Relaxed crystal structures

Ba4InO (Cmcm), relaxed in vdW-DF-cx:
{"group": "Cmcm", "cell": {"a": 5.528, "b": 20.03, "c": 7.675}, "sites": [["Ba", "4a", 0, 0, 0], ["Ba", "4c", 0, 0.415, 0.25], ["Ba", "8f", 0, 0.1838, 0.0025], ["In", "4c", 0, 0.6045, 0.25], ["O", "4c", 0, 0.9054, 0.25]]}

Ti3IrO (Cmcm), relaxed in vdW-DF-cx:
{"group": "Cmcm", "cell": {"a": 2.973, "b": 10.76, "c": 8.245}, "sites": [["Ti", "4c", 0, 0.0424, 0.25], ["Ti", "8f", 0, 0.369, 0.0496], ["Ir", "4c", 0, 0.7455, 0.25], ["O", "4a", 0, 0, 0]]}

Y3IrO (Cmcm), relaxed in vdW-DF-cx:
{"group": "Cmcm", "cell": {"a": 3.672, "b": 12.026, "c": 8.95}, "sites": [["Y", "4c", 0, 0.0616, 0.25], ["Y", "8f", 0, 0.3634, 0.0635], ["Ir", "4c", 0, 0.7437, 0.25], ["O", "4a", 0, 0, 0]]}

Sc3Al (P63/mmc), relaxed in vdW-DF-cx:
{"group": "P6_3/mmc", "cell": {"a": 6.247, "c": 4.98}, "sites": [["Sc", "6h", 0.8281, 0.6562, 0.25], ["Al", "2c", "1/3", "2/3", 0.25]]}

Ba2RuO4 (I4/mmm), relaxed in vdW-DF-cx:
{"group": "I4/mmm", "cell": {"a": 3.948, "c": 13.341}, "sites": [["Ba", "4e", 0, 0, 0.3542], ["Ru", "2a", 0, 0, 0], ["O", "4c", 0, 0.5, 0], ["O", "4e", 0, 0, 0.1549]]}

CuRuO4 (Pnc2), relaxed in vdW-DF-cx:
{"group": "Pnc2", "cell": {"a": 4.907, "b": 4.377, "c": 5.63}, "sites": [["Cu", "2a", 0, 0, 0], ["Ru", "2b", 0.5, 0, 0.3268], ["O", "4c", 0.1917, 0.2287, 0.277], ["O", "4c", 0.3367, 0.7467, 0.5544]]}

CuRuO4 (Cmmm), relaxed in vdW-DF-cx:
{"group": "Cmmm", "cell": {"a": 6.323, "b": 6.224, "c": 3.081}, "sites": [["Cu", "2a", 0, 0, 0], ["Ru", "2c", 0.5, 0, 0.5], ["O", "4g", 0.3054, 0, 0], ["O", "4j", 0, 0.2076, 0.5]]}

RuO2 (P42/mnm), relaxed in vdW-DF-cx:
{"group": "P4_2/mnm", "cell": {"a": 4.474, "c": 3.107}, "sites": [["Ru", "2a", 0, 0, 0], ["O", "4f", 0.306, 0.306, 0]]}
